Relaxed surfaces of WO3 (P6/m)

Miller indices refer to the conventional cell with roughly a = 10.2 Å, c = 3.8 Å. A slab's termination, or an adsorbate's site, needn't be the most stable one. Unless it was free, the lattice is the bulk crystal's, which may come from another functional.

A (10-10) slab (72 O and 24 W atoms), relaxed in r2SCAN+U:
96
Lattice="7.5147 0 0 0 10.269 0 0 0 32.6035" pbc="T T F"
O 0.212 2.669 6.397
O 3.732 7.357 6.499
O 0.099 4.941 7.934
W 0.125 3.102 8.024
O 3.869 4.94 7.984
O 5.67 2.976 8.106
W 3.813 6.976 8.141
O 5.793 6.827 8.154
O 2.056 3.022 8.332
O 1.91 6.741 8.389
W 3.904 3.244 8.626
W 0.043 6.802 8.721
O 3.893 1.232 8.927
O 0.086 1.259 8.879
O 0.117 8.606 8.945
O 3.844 8.634 8.927
O 7.448 3.627 10.249
O 5.764 9.958 10.166
O 1.994 10.055 10.152
W 3.949 10.191 10.191
W 0.181 10.257 10.172
O 4.038 3.581 10.318
O 4.014 6.231 10.295
O 7.403 6.283 10.363
O 1.955 4.931 11.461
O 0.085 1.06 11.593
O 3.92 1.07 11.604
O 0.146 8.715 11.624
W 0.009 4.618 11.703
W 3.759 5.202 11.703
O 3.794 8.763 11.657
O 5.717 4.881 11.951
O 3.673 3.529 12.922
O 0.271 6.277 12.931
O 0.292 3.393 12.965
O 3.662 6.398 13.012
W 0.007 8.019 13.266
O 2.009 1.409 13.432
O 5.775 1.857 13.402
O 5.709 7.982 13.386
W 3.761 8.414 13.426
W 3.965 1.86 13.503
O 1.953 8.366 13.602
W 0.211 1.481 13.656
O 7.401 10.019 13.892
O 4.073 10.101 13.91
O 3.827 2.087 15.281
O 0.049 7.801 15.293
O 0.175 2.045 15.359
O 3.912 7.76 15.371
O 3.666 10.015 16.742
O 0.338 10.096 16.76
O 5.785 1.48 17.05
W 0.013 8.366 16.996
W 3.773 7.987 17.149
W 3.977 1.433 17.225
O 1.964 7.99 17.249
O 5.729 8.438 17.22
O 2.029 1.864 17.266
W 0.217 1.827 17.386
O 4.076 3.448 17.64
O 7.467 3.57 17.721
O 4.065 6.317 17.73
O 7.447 6.453 17.686
O 2.022 4.965 18.701
W 3.98 4.644 18.949
W 0.215 5.228 18.949
O 0.078 1.131 19.028
O 3.945 1.083 18.995
O 3.818 8.776 19.048
O 0.139 8.786 19.059
O 5.783 4.915 19.191
O 0.335 3.564 20.289
O 3.701 6.265 20.334
O 3.725 3.616 20.356
O 0.29 6.219 20.403
W 0.043 9.859 20.48
W 3.789 9.924 20.461
O 5.745 10.06 20.5
O 1.975 10.157 20.485
O 0.107 1.24 21.707
O 3.894 1.213 21.725
O 3.846 8.615 21.725
O 0.138 8.588 21.773
W 0.181 3.045 21.931
W 3.835 6.603 22.026
O 5.829 3.106 22.263
O 5.682 6.825 22.32
W 3.925 2.87 22.511
O 1.945 3.02 22.498
O 2.069 6.87 22.546
W 0.099 6.745 22.628
O 0.125 4.905 22.718
O 3.869 4.907 22.668
O 4.007 2.489 24.153
O 0.012 7.177 24.255

A (10-10) slab (108 O and 36 W atoms), relaxed in r2SCAN+U:
144
Lattice="7.5147 0 0 0 10.269 0 0 0 41.4967" pbc="T T F"
O 0.111 2.874 7.486
O 3.624 7.574 7.585
O 0.057 5.151 9.028
W 0.017 3.307 9.113
O 3.699 5.156 9.074
O 5.564 3.255 9.171
O 5.689 6.972 9.214
W 3.713 7.197 9.227
O 1.952 3.175 9.43
O 1.802 7.03 9.498
W 3.79 3.459 9.706
W 7.444 7.006 9.804
O 3.868 1.449 9.998
O 7.425 1.471 9.966
O 3.835 8.849 10.007
O 7.43 8.818 10.036
O 1.898 10.261 11.059
W 0.108 0.187 11.243
W 3.859 0.15 11.275
O 7.344 3.832 11.335
O 3.928 3.789 11.4
O 3.906 6.434 11.38
O 7.29 6.483 11.444
O 5.662 10.205 11.403
O 1.85 5.13 12.548
O 0.135 1.259 12.677
O 3.679 1.289 12.678
O 0.161 8.925 12.688
O 3.558 8.98 12.704
W 7.414 4.821 12.79
W 3.652 5.401 12.783
O 5.607 5.078 13.034
O 3.574 3.728 14.014
O 0.158 6.476 14.002
O 0.182 3.595 14.054
O 3.557 6.606 14.088
O 5.67 2.009 14.325
O 5.595 8.232 14.279
W 7.393 8.225 14.317
W 3.614 8.616 14.468
W 3.882 2.06 14.595
W 0.098 1.68 14.724
O 1.905 1.67 14.69
O 1.838 8.531 14.766
O 7.312 10.21 14.947
O 3.938 0.041 14.955
O 7.325 7.975 16.337
O 7.371 2.234 16.422
O 3.91 2.325 16.379
O 3.995 8.021 16.373
O 3.963 0.019 17.823
O 7.355 10.262 17.829
O 1.856 1.757 18.001
W 0.119 8.506 18.032
O 1.918 8.512 17.991
W 3.936 8.514 18.104
W 3.611 1.975 18.386
O 5.616 2.029 18.425
W 7.422 1.995 18.429
O 5.682 8.267 18.503
O 0.168 6.595 18.749
O 0.18 3.741 18.801
O 3.555 3.74 18.795
O 3.585 6.603 18.759
O 5.606 5.107 19.748
W 3.637 5.337 20.034
W 7.383 5.352 20.02
O 0.163 1.31 20.065
O 3.575 1.323 20.051
O 0.244 8.955 20.07
O 3.562 8.971 20.063
O 1.855 5.155 20.291
O 5.659 10.249 21.206
O 3.94 3.812 21.446
O 7.352 3.825 21.432
O 3.953 6.432 21.434
O 7.271 6.448 21.426
W 0.132 10.051 21.477
W 3.878 10.066 21.462
O 1.908 0.027 21.748
O 3.96 1.395 22.702
O 7.335 1.393 22.695
O 3.93 8.801 22.738
O 7.347 8.808 22.748
O 1.833 7.137 22.994
W 0.093 3.14 23.068
O 1.899 3.105 23.072
W 3.903 3.159 23.11
W 3.578 6.889 23.393
O 5.659 3.378 23.496
O 5.597 6.892 23.506
W 7.396 6.897 23.465
O 0.16 5.141 23.668
O 3.551 5.115 23.674
O 3.605 2.809 25.118
O 0.144 2.901 25.074
O 3.52 7.382 25.123
O 0.19 7.429 25.16
O 3.577 5.094 26.542
O 0.203 5.193 26.549
O 5.677 6.873 26.73
O 5.609 3.465 26.806
W 7.417 3.455 26.772
W 3.632 3.075 26.901
W 3.901 6.787 27.028
O 1.845 3.125 27.172
W 0.121 7.179 27.18
O 1.919 7.171 27.217
O 7.333 1.539 27.443
O 3.958 8.797 27.409
O 3.941 1.406 27.483
O 7.357 8.928 27.495
O 1.908 0.056 28.463
W 0.101 0.313 28.706
W 3.863 10.003 28.714
O 3.836 3.845 28.818
O 7.38 3.875 28.82
O 3.956 6.423 28.793
O 7.353 6.479 28.809
O 5.665 0.005 28.949
O 3.587 1.346 30.097
O 1.852 5.198 30.093
O 0.225 8.921 30.052
O 3.608 8.969 30.117
O 0.171 1.302 30.162
W 3.656 4.984 30.222
W 7.407 4.947 30.254
O 5.617 5.143 30.438
O 0.09 3.663 31.53
O 3.646 3.685 31.498
O 0.085 6.585 31.461
O 3.68 6.554 31.49
W 0.071 8.398 31.692
W 3.725 1.676 31.791
O 5.712 8.374 31.999
O 5.563 1.96 32.067
O 1.951 1.88 32.326
W 3.802 8.207 32.27
O 1.826 8.432 32.283
W 7.498 1.828 32.384
O 3.816 10.248 32.423
O 7.458 10.252 32.469
O 3.89 7.83 33.912
O 7.404 2.26 34.011

A (0001) slab (54 O and 18 W atoms), relaxed in r2SCAN+U with the first 30 atoms held:
72
Lattice="10.269 0 0 -5.1345 8.8932 0 0 0 26.0121" pbc="T T F"
O 7.019 1.848 11.127
O 3.225 1.891 11.127
O -0.025 3.738 11.127
O 5.159 5.155 11.127
O -1.885 7.045 11.127
O 1.909 7.003 11.127
O 7.43 0.039 13.006
O 5.129 1.44 13.006
W 3.365 1.673 13.006
W 7.138 2.078 13.006
O 1.453 2.439 13.006
O -1.386 2.478 13.006
O 3.817 3.732 13.006
O 6.458 3.721 13.006
W 0.234 3.75 13.006
W 4.901 5.143 13.006
O -1.323 5.172 13.006
O 1.317 5.161 13.006
O 6.521 6.415 13.006
O 3.682 6.454 13.006
W -2.003 6.816 13.006
W 1.77 7.22 13.006
O 0.006 7.453 13.006
O -2.295 8.855 13.006
O 7.019 1.848 14.885
O 3.225 1.891 14.885
O -0.025 3.738 14.885
O 5.159 5.155 14.885
O -1.885 7.045 14.885
O 1.909 7.003 14.885
O 7.076 1.87 7.314
O 5.177 5.19 7.333
O -1.878 6.973 7.331
O 1.239 5.197 8.911
O 2.875 0.15 9.025
O 5.059 1.501 9.037
W 6.893 1.931 8.998
O -1.316 2.543 9.031
O 1.472 2.553 8.983
W 5.245 5.23 9.032
W -1.877 7.18 9.016
O 3.848 3.693 9.149
O 3.611 6.398 9.106
O 2.216 8.763 9.051
O 6.451 3.727 9.194
O -1.309 5.158 9.198
O -3.694 6.509 9.235
O 0.022 7.407 9.159
W 3.208 2.021 9.362
W -0.11 3.852 9.355
W 1.881 7.006 9.355
W -1.904 6.913 16.65
W 6.965 1.838 16.657
W 5.058 5.036 16.657
O 1.388 2.391 16.779
O 3.824 3.745 16.787
O 1.296 5.141 16.825
O 5.136 1.493 16.851
O 8.702 2.49 16.918
O -1.299 5.212 16.862
O 7.348 0.108 16.969
W 3.198 1.766 16.986
W 0.019 3.657 16.991
O 3.823 6.338 16.981
O -3.645 6.364 17.019
W 1.784 6.901 17.014
O -0.064 7.391 16.964
O -2.26 8.781 16.984
O 6.364 3.702 17.116
O 3.233 1.975 18.671
O -0.001 3.707 18.689
O 1.938 6.99 18.7

A (10-11) slab (54 O and 18 W atoms), relaxed in r2SCAN+U with the first 28 atoms held:
72
Lattice="10.269 0 0 5.1345 9.6544 0 0 0 25.0934" pbc="T T F"
O 5.159 8.404 10.541
O 2.839 2.889 10.831
O 7.43 2.96 10.801
O 10.244 7.1 11.092
O 5.14 1.598 11.377
W 6.904 1.384 11.467
W 3.131 1.011 11.625
O 1.386 0.642 11.781
O 8.816 0.678 11.766
O 3.225 5.397 11.811
O 7.019 5.358 11.828
W 4.901 9.124 12.276
O 11.586 9.141 12.269
O 8.946 9.151 12.264
O 6.458 7.815 12.829
W 10.503 7.842 12.818
O 14.086 7.825 12.825
O 7.044 1.914 13.282
O 3.25 1.954 13.266
O 11.722 6.634 13.328
O 8.883 6.67 13.313
W 7.138 6.301 13.469
W 3.365 5.928 13.626
O 5.129 5.713 13.717
O 10.294 0.212 14.002
O 2.839 4.351 14.292
O 7.43 4.422 14.262
O 10.244 8.562 14.553
O 6.566 0.113 6.863
O 3.668 0.154 6.855
O 10.28 5.439 7.644
O 14.145 8.626 7.898
O 6.386 8.654 7.924
W 8.143 9.09 8.239
W 12.389 9.074 8.244
O 7.041 3.841 8.333
O 3.193 3.871 8.329
O 9.001 7.589 8.63
O 11.552 7.581 8.676
W 5.107 7.553 8.983
O 6.449 6.369 9.145
W 10.259 6.061 9.225
O 3.833 6.367 9.237
O 3.209 0.518 9.68
O 7.095 0.526 9.672
W 6.95 4.564 9.871
O 11.682 5.131 9.912
O 8.792 5.172 9.872
W 3.206 4.394 9.951
O 5.125 4.333 10.18
O 5.144 2.979 14.914
W 7.063 2.918 15.142
O 1.477 2.14 15.221
O 8.856 2.181 15.182
W 3.319 2.748 15.223
O 7.06 6.793 15.413
O 13.443 6.786 15.422
O 3.82 0.942 15.949
O 6.437 0.944 15.856
W 10.279 1.251 15.868
W 10.296 9.413 16.11
O 14.121 9.385 16.418
O 6.403 9.377 16.464
O 7.076 3.441 16.765
O 3.228 3.471 16.761
W 13.284 7.892 16.85
W 7.261 7.876 16.854
O 9.018 8.312 17.169
O 11.528 8.34 17.195
O 10.258 1.873 17.449
O 6.601 7.157 18.239
O 13.972 7.198 18.231

A (0001) slab (54 O and 18 W atoms), relaxed in r2SCAN+U with the first 30 atoms held:
72
Lattice="10.269 0 0 -5.1345 8.8932 0 0 0 26.0121" pbc="T T F"
O 7.019 1.848 11.127
O 3.225 1.891 11.127
O -0.025 3.738 11.127
O 5.159 5.155 11.127
O -1.885 7.045 11.127
O 1.909 7.003 11.127
O 7.43 0.039 13.006
O 5.129 1.44 13.006
W 3.365 1.673 13.006
W 7.138 2.078 13.006
O 1.453 2.439 13.006
O -1.386 2.478 13.006
O 3.817 3.732 13.006
O 6.458 3.721 13.006
W 0.234 3.75 13.006
W 4.901 5.143 13.006
O -1.323 5.172 13.006
O 1.317 5.161 13.006
O 6.521 6.415 13.006
O 3.682 6.454 13.006
W -2.003 6.816 13.006
W 1.77 7.22 13.006
O 0.006 7.453 13.006
O -2.295 8.855 13.006
O 7.019 1.848 14.885
O 3.225 1.891 14.885
O -0.025 3.738 14.885
O 5.159 5.155 14.885
O -1.885 7.045 14.885
O 1.909 7.003 14.885
O -0.009 3.733 7.328
O -1.897 7.035 7.328
O 1.906 7.018 7.328
O 2.95 0.157 9.036
O 5.176 1.495 8.998
O 8.658 2.476 9.036
O 3.841 3.663 8.998
O 6.386 3.736 8.998
W -0.156 3.817 9.018
O 3.796 6.26 9.036
W 1.907 6.85 9.018
W -1.751 7.12 9.018
O 7.433 0.049 9.116
O 1.46 2.432 9.116
O 6.51 6.413 9.116
O 1.28 5.143 9.198
O -1.321 5.214 9.198
O 0.041 7.43 9.198
W 6.966 1.759 9.356
W 3.175 1.981 9.356
W 5.263 5.153 9.356
W -0.128 3.74 16.656
W 1.96 6.912 16.656
W -1.831 7.134 16.656
O 5.094 1.463 16.814
O 6.455 3.68 16.814
O 3.855 3.751 16.814
O -1.376 2.481 16.897
O 3.674 6.461 16.897
O -2.298 8.845 16.897
W 6.885 1.773 16.994
W 3.228 2.044 16.994
O 1.339 2.633 16.976
W 5.291 5.076 16.994
O -1.252 5.158 17.014
O 1.294 5.23 17.014
O -3.523 6.417 16.976
O -0.042 7.399 17.014
O 2.185 8.736 16.976
O 3.229 1.875 18.685
O 7.031 1.859 18.685
O 5.144 5.16 18.685
